Relaxed structures from a DFT study of interstitial H at the basal ⟨a⟩ edge dislocation in Co (P63/mmc)

They can include metastable forms and reference structures, such as a clean host or a free molecule. Learned potentials proposed many of the starting structures, and made any amorphous part.

The defect in the perfect supercell (Co256H, net moment 422.6 μB), relaxed in RPBE with the first 20 atoms held:
257
Lattice="20.1267 0 0 10.0633 16.312 0 0 0 8.7151" pbc="T T T"
Co 11.321 2.039 0.726
Co 21.385 10.195 0.726
Co 21.384 14.273 0.726
Co 10.063 4.078 1.453
Co 12.579 4.078 1.453
Co 20.127 10.195 2.905
Co 22.643 10.195 2.905
Co 11.321 0 3.631
Co 11.321 4.078 3.631
Co 21.385 12.234 3.631
Co 11.321 2.039 5.084
Co 21.385 10.195 5.084
Co 21.384 14.273 5.084
Co 10.063 4.078 5.81
Co 12.579 4.078 5.81
Co 20.127 10.195 7.263
Co 22.643 10.195 7.263
Co 11.321 0 7.989
Co 11.321 4.078 7.989
Co 21.385 12.234 7.989
Co 3.778 2.04 0.726
Co 6.293 2.04 0.727
Co 8.807 2.039 0.727
Co 13.836 2.039 0.727
Co 16.352 2.04 0.727
Co 18.866 2.039 0.727
Co 21.386 2.044 0.724
Co 3.775 6.118 0.727
Co 6.291 6.117 0.727
Co 8.806 6.117 0.727
Co 11.322 6.117 0.727
Co 13.838 6.117 0.727
Co 16.354 6.117 0.727
Co 18.869 6.118 0.727
Co 21.385 6.117 0.727
Co 6.289 10.195 0.727
Co 8.805 10.193 0.726
Co 11.322 10.193 0.726
Co 13.839 10.194 0.727
Co 16.355 10.195 0.727
Co 18.87 10.195 0.727
Co 23.901 10.195 0.727
Co 11.322 14.251 0.696
Co 13.849 14.268 0.723
Co 16.359 14.273 0.727
Co 18.872 14.273 0.726
Co 23.898 14.273 0.726
Co 26.412 14.273 0.727
Co 28.922 14.269 0.723
Co 2.543 0.022 1.436
Co 20.098 0.021 1.436
Co 10.059 12.228 1.45
Co 12.581 12.229 1.45
Co 5.039 0 1.452
Co 7.551 0 1.452
Co 10.063 0 1.452
Co 12.577 0 1.452
Co 15.089 0 1.452
Co 17.602 0 1.452
Co 2.516 4.081 1.452
Co 5.032 4.08 1.452
Co 7.547 4.078 1.452
Co 15.094 4.078 1.452
Co 17.609 4.08 1.452
Co 20.125 4.081 1.452
Co 5.031 8.156 1.452
Co 7.546 8.155 1.452
Co 10.062 8.156 1.452
Co 12.578 8.156 1.452
Co 15.094 8.155 1.452
Co 17.61 8.156 1.452
Co 20.126 8.156 1.452
Co 22.641 8.156 1.452
Co 15.096 12.233 1.452
Co 17.611 12.233 1.452
Co 20.126 12.233 1.452
Co 22.641 12.234 1.452
Co 25.156 12.233 1.452
Co 27.671 12.233 1.452
H 11.32 15.291 2.179
Co 2.52 2.044 2.908
Co 5.035 2.04 2.905
Co 7.55 2.04 2.906
Co 10.065 2.039 2.905
Co 12.579 2.039 2.905
Co 15.094 2.04 2.905
Co 17.609 2.04 2.906
Co 20.125 2.044 2.908
Co 5.033 6.118 2.906
Co 7.548 6.117 2.906
Co 10.064 6.117 2.906
Co 12.58 6.117 2.906
Co 15.096 6.117 2.906
Co 17.612 6.117 2.906
Co 20.128 6.117 2.906
Co 22.643 6.117 2.906
Co 7.547 10.193 2.906
Co 10.063 10.192 2.906
Co 12.581 10.192 2.906
Co 15.097 10.193 2.906
Co 17.612 10.195 2.906
Co 25.159 10.195 2.906
Co 10.036 14.251 2.922
Co 12.608 14.251 2.922
Co 15.104 14.273 2.906
Co 17.616 14.273 2.906
Co 20.129 14.273 2.905
Co 22.642 14.273 2.905
Co 25.155 14.273 2.905
Co 27.666 14.272 2.906
Co 3.783 0.004 3.635
Co 6.294 0 3.631
Co 8.807 0 3.631
Co 13.834 0 3.631
Co 16.347 0 3.631
Co 18.857 0.005 3.635
Co 3.774 4.08 3.631
Co 6.29 4.078 3.631
Co 8.805 4.078 3.631
Co 13.836 4.078 3.631
Co 16.351 4.078 3.631
Co 18.866 4.079 3.631
Co 21.384 4.08 3.631
Co 6.288 8.155 3.631
Co 8.804 8.155 3.631
Co 11.32 8.156 3.631
Co 13.837 8.155 3.631
Co 16.352 8.155 3.631
Co 18.868 8.156 3.631
Co 21.384 8.156 3.63
Co 23.899 8.156 3.631
Co 8.801 12.233 3.631
Co 11.32 12.229 3.633
Co 13.839 12.234 3.631
Co 16.354 12.233 3.631
Co 18.869 12.233 3.631
Co 23.898 12.233 3.631
Co 26.413 12.233 3.631
Co 1.257 0.022 3.662
Co 1.259 2.039 5.088
Co 3.776 2.04 5.086
Co 6.292 2.039 5.085
Co 8.807 2.039 5.085
Co 13.837 2.039 5.084
Co 16.352 2.039 5.084
Co 18.868 2.04 5.086
Co 3.775 6.118 5.085
Co 6.291 6.117 5.085
Co 8.806 6.117 5.085
Co 11.322 6.117 5.085
Co 13.838 6.117 5.085
Co 16.354 6.117 5.085
Co 18.87 6.118 5.085
Co 21.386 6.118 5.085
Co 6.29 10.194 5.085
Co 8.806 10.193 5.085
Co 11.322 10.193 5.086
Co 13.838 10.193 5.085
Co 16.354 10.194 5.085
Co 18.87 10.195 5.084
Co 23.901 10.195 5.084
Co 11.322 14.269 5.094
Co 13.844 14.273 5.088
Co 16.357 14.273 5.084
Co 18.871 14.273 5.085
Co 23.899 14.273 5.084
Co 26.413 14.272 5.085
Co 28.927 14.273 5.088
Co 2.519 0 5.812
Co 5.035 0 5.809
Co 7.549 0 5.809
Co 10.063 0 5.81
Co 12.577 0 5.81
Co 15.091 0 5.809
Co 17.605 0 5.809
Co 20.121 0 5.812
Co 2.515 4.079 5.809
Co 5.032 4.078 5.81
Co 7.547 4.078 5.81
Co 15.094 4.078 5.809
Co 17.609 4.078 5.809
Co 20.125 4.08 5.809
Co 5.03 8.156 5.809
Co 7.546 8.155 5.81
Co 10.062 8.155 5.809
Co 12.579 8.155 5.809
Co 15.094 8.155 5.809
Co 17.61 8.156 5.809
Co 20.125 8.156 5.809
Co 22.641 8.156 5.809
Co 7.545 12.233 5.809
Co 10.06 12.232 5.809
Co 12.58 12.232 5.809
Co 15.096 12.233 5.809
Co 17.611 12.234 5.809
Co 20.126 12.233 5.81
Co 22.641 12.234 5.81
Co 25.156 12.233 5.809
Co 2.518 2.041 7.264
Co 5.034 2.04 7.263
Co 7.55 2.039 7.263
Co 10.065 2.039 7.263
Co 12.58 2.039 7.263
Co 15.095 2.039 7.263
Co 17.61 2.04 7.264
Co 20.126 2.041 7.264
Co 5.033 6.118 7.263
Co 7.549 6.117 7.264
Co 10.064 6.117 7.264
Co 12.58 6.117 7.264
Co 15.096 6.117 7.264
Co 17.611 6.117 7.263
Co 20.127 6.118 7.264
Co 22.644 6.118 7.264
Co 7.548 10.194 7.263
Co 10.063 10.194 7.263
Co 12.581 10.193 7.264
Co 15.097 10.195 7.263
Co 17.612 10.195 7.263
Co 25.159 10.195 7.263
Co 10.06 14.273 7.261
Co 12.585 14.273 7.26
Co 15.101 14.273 7.264
Co 17.614 14.273 7.263
Co 20.128 14.273 7.263
Co 22.643 14.273 7.263
Co 25.157 14.273 7.263
Co 27.671 14.273 7.264
Co 1.257 0.004 7.979
Co 3.779 0 7.985
Co 6.293 0.001 7.988
Co 8.807 0 7.988
Co 13.834 0 7.988
Co 16.348 0 7.988
Co 18.862 0 7.985
Co 3.773 4.08 7.988
Co 6.289 4.079 7.988
Co 8.805 4.078 7.989
Co 13.836 4.078 7.989
Co 16.352 4.078 7.988
Co 18.867 4.08 7.988
Co 21.384 4.08 7.987
Co 6.288 8.156 7.988
Co 8.805 8.155 7.988
Co 11.32 8.155 7.988
Co 13.836 8.155 7.988
Co 16.352 8.156 7.988
Co 18.868 8.156 7.988
Co 21.384 8.156 7.988
Co 23.899 8.156 7.988
Co 8.803 12.232 7.987
Co 11.32 12.233 7.985
Co 13.838 12.233 7.987
Co 16.354 12.233 7.988
Co 18.869 12.233 7.988
Co 23.899 12.234 7.988
Co 26.414 12.233 7.988

The defect in the perfect supercell (Co256H, net moment 422.6 μB), relaxed in RPBE with the first 16 atoms held:
257
Lattice="20.1267 0 0 10.0633 16.312 0 0 0 8.7151" pbc="T T T"
Co 11.321 2.039 0.726
Co 11.321 6.117 0.726
Co 21.384 14.273 0.726
Co 10.063 6.117 2.905
Co 12.579 6.117 2.905
Co 11.321 0 3.631
Co 11.321 4.078 3.631
Co 21.385 12.234 3.631
Co 11.321 2.039 5.084
Co 11.321 6.117 5.084
Co 21.384 14.273 5.084
Co 10.063 6.117 7.263
Co 12.579 6.117 7.263
Co 11.321 0 7.989
Co 11.321 4.078 7.989
Co 21.385 12.234 7.989
H 1.257 0.49 0.727
Co 3.786 2.044 0.728
Co 6.296 2.04 0.727
Co 8.809 2.04 0.726
Co 13.835 2.04 0.726
Co 16.348 2.04 0.727
Co 18.858 2.045 0.728
Co 21.385 2.126 0.729
Co 3.776 6.122 0.726
Co 6.291 6.118 0.727
Co 8.806 6.117 0.727
Co 13.837 6.117 0.727
Co 16.352 6.118 0.727
Co 18.867 6.122 0.726
Co 21.385 6.12 0.728
Co 6.289 10.194 0.727
Co 8.806 10.194 0.727
Co 11.322 10.196 0.727
Co 13.838 10.194 0.728
Co 16.355 10.194 0.727
Co 18.87 10.195 0.727
Co 21.385 10.195 0.727
Co 23.901 10.195 0.727
Co 11.322 14.27 0.728
Co 13.848 14.264 0.725
Co 16.359 14.27 0.727
Co 18.872 14.272 0.727
Co 23.898 14.272 0.726
Co 26.411 14.271 0.727
Co 28.922 14.264 0.725
Co 5.051 0 1.451
Co 7.557 0 1.453
Co 10.065 0 1.453
Co 12.576 0 1.452
Co 15.084 0 1.453
Co 17.589 -0.001 1.451
Co 2.523 4.089 1.456
Co 5.034 4.08 1.452
Co 7.548 4.078 1.452
Co 10.063 4.078 1.452
Co 12.577 4.078 1.452
Co 15.092 4.079 1.452
Co 17.607 4.08 1.452
Co 20.117 4.088 1.456
Co 5.031 8.157 1.453
Co 7.546 8.155 1.452
Co 10.062 8.156 1.452
Co 12.577 8.156 1.451
Co 15.093 8.156 1.452
Co 17.609 8.157 1.453
Co 20.125 8.157 1.452
Co 22.642 8.157 1.452
Co 7.543 12.23 1.453
Co 10.061 12.234 1.452
Co 12.579 12.234 1.452
Co 15.097 12.23 1.453
Co 17.611 12.233 1.452
Co 20.126 12.233 1.452
Co 22.641 12.234 1.452
Co 25.156 12.233 1.452
Co 12.66 16.282 1.496
Co 30.108 16.281 1.496
Co 2.522 2.043 2.914
Co 5.036 2.04 2.906
Co 7.551 2.039 2.906
Co 10.065 2.039 2.905
Co 12.579 2.04 2.905
Co 15.093 2.039 2.906
Co 17.608 2.04 2.906
Co 20.121 2.043 2.915
Co 5.032 6.118 2.906
Co 7.548 6.117 2.906
Co 15.095 6.117 2.906
Co 17.611 6.118 2.906
Co 20.127 6.122 2.909
Co 22.643 6.122 2.909
Co 7.547 10.193 2.906
Co 10.064 10.194 2.906
Co 12.58 10.194 2.906
Co 15.097 10.193 2.906
Co 17.612 10.195 2.906
Co 20.128 10.196 2.906
Co 22.643 10.196 2.906
Co 25.159 10.195 2.906
Co 10.061 14.265 2.915
Co 12.583 14.264 2.915
Co 15.098 14.272 2.905
Co 17.614 14.273 2.906
Co 20.128 14.273 2.905
Co 22.642 14.273 2.905
Co 25.156 14.273 2.906
Co 27.672 14.272 2.905
Co 3.787 0 3.639
Co 6.295 -0.001 3.632
Co 8.808 0 3.632
Co 13.832 0 3.632
Co 16.345 -0.001 3.632
Co 18.853 -0.001 3.64
Co 3.775 4.08 3.632
Co 6.29 4.078 3.631
Co 8.805 4.078 3.631
Co 13.835 4.078 3.631
Co 16.35 4.078 3.63
Co 18.865 4.08 3.632
Co 21.383 4.08 3.631
Co 6.288 8.155 3.631
Co 8.804 8.155 3.63
Co 11.32 8.155 3.63
Co 13.835 8.155 3.63
Co 16.352 8.155 3.631
Co 18.867 8.158 3.631
Co 21.383 8.158 3.631
Co 23.9 8.158 3.631
Co 8.802 12.229 3.631
Co 11.32 12.229 3.631
Co 13.839 12.23 3.631
Co 16.353 12.234 3.631
Co 18.869 12.234 3.631
Co 23.899 12.234 3.631
Co 26.414 12.234 3.631
Co 11.32 16.31 3.638
Co 1.258 2.04 5.086
Co 3.779 2.04 5.086
Co 6.293 2.039 5.085
Co 8.808 2.039 5.084
Co 13.835 2.039 5.084
Co 16.35 2.039 5.085
Co 18.864 2.04 5.086
Co 3.775 6.119 5.085
Co 6.291 6.117 5.085
Co 8.806 6.117 5.084
Co 13.837 6.117 5.084
Co 16.353 6.117 5.085
Co 18.868 6.119 5.085
Co 21.385 6.119 5.087
Co 6.29 10.194 5.084
Co 8.805 10.192 5.085
Co 11.322 10.191 5.085
Co 13.838 10.192 5.085
Co 16.354 10.194 5.084
Co 18.87 10.196 5.085
Co 21.385 10.197 5.085
Co 23.901 10.196 5.085
Co 8.801 14.268 5.086
Co 11.322 14.27 5.089
Co 13.842 14.268 5.086
Co 16.357 14.272 5.085
Co 18.871 14.273 5.084
Co 23.899 14.273 5.084
Co 26.414 14.272 5.085
Co 2.525 -0.001 5.798
Co 5.039 -0.001 5.813
Co 7.551 -0.001 5.81
Co 10.064 0 5.81
Co 12.576 0 5.81
Co 15.089 0 5.81
Co 17.601 -0.001 5.814
Co 20.115 -0.001 5.798
Co 2.516 4.08 5.808
Co 5.032 4.079 5.81
Co 7.548 4.078 5.81
Co 10.063 4.078 5.81
Co 12.577 4.078 5.809
Co 15.093 4.078 5.809
Co 17.608 4.079 5.81
Co 20.124 4.081 5.808
Co 5.031 8.156 5.81
Co 7.546 8.155 5.809
Co 10.062 8.154 5.809
Co 12.578 8.154 5.809
Co 15.094 8.155 5.809
Co 17.609 8.156 5.809
Co 20.125 8.158 5.809
Co 22.641 8.158 5.809
Co 7.545 12.231 5.81
Co 10.062 12.229 5.807
Co 12.578 12.229 5.807
Co 15.095 12.231 5.81
Co 17.611 12.233 5.809
Co 20.126 12.234 5.81
Co 22.641 12.234 5.81
Co 25.156 12.233 5.809
Co 2.522 2.044 7.257
Co 5.036 2.041 7.264
Co 7.551 2.039 7.263
Co 10.065 2.039 7.263
Co 12.579 2.04 7.263
Co 15.093 2.04 7.263
Co 17.608 2.04 7.265
Co 20.121 2.044 7.258
Co 5.034 6.118 7.263
Co 7.548 6.117 7.263
Co 15.095 6.117 7.263
Co 17.61 6.118 7.263
Co 20.125 6.122 7.263
Co 22.645 6.122 7.263
Co 7.547 10.192 7.263
Co 10.064 10.193 7.264
Co 12.58 10.193 7.264
Co 15.097 10.192 7.263
Co 17.612 10.195 7.263
Co 20.128 10.196 7.264
Co 22.643 10.196 7.263
Co 25.159 10.195 7.263
Co 10.056 14.264 7.26
Co 12.587 14.264 7.26
Co 15.101 14.269 7.264
Co 17.615 14.272 7.263
Co 20.128 14.273 7.263
Co 22.642 14.273 7.263
Co 25.156 14.272 7.263
Co 27.67 14.27 7.263
Co 11.32 16.281 7.898
Co 6.296 -0.001 7.989
Co 8.808 0 7.988
Co 13.833 0 7.988
Co 16.345 -0.001 7.989
Co 3.773 4.081 7.988
Co 6.29 4.079 7.988
Co 8.805 4.078 7.988
Co 13.835 4.079 7.988
Co 16.35 4.079 7.988
Co 18.866 4.081 7.988
Co 21.383 4.088 7.98
Co 6.288 8.155 7.988
Co 8.804 8.155 7.988
Co 11.32 8.156 7.988
Co 13.836 8.155 7.988
Co 16.352 8.155 7.988
Co 18.867 8.158 7.988
Co 21.383 8.157 7.988
Co 23.9 8.158 7.988
Co 8.803 12.227 7.988
Co 11.32 12.234 7.987
Co 13.838 12.227 7.987
Co 16.353 12.232 7.988
Co 18.869 12.233 7.989
Co 23.899 12.233 7.988
Co 26.414 12.232 7.988
Co 13.848 16.31 7.984
Co 28.92 16.309 7.985
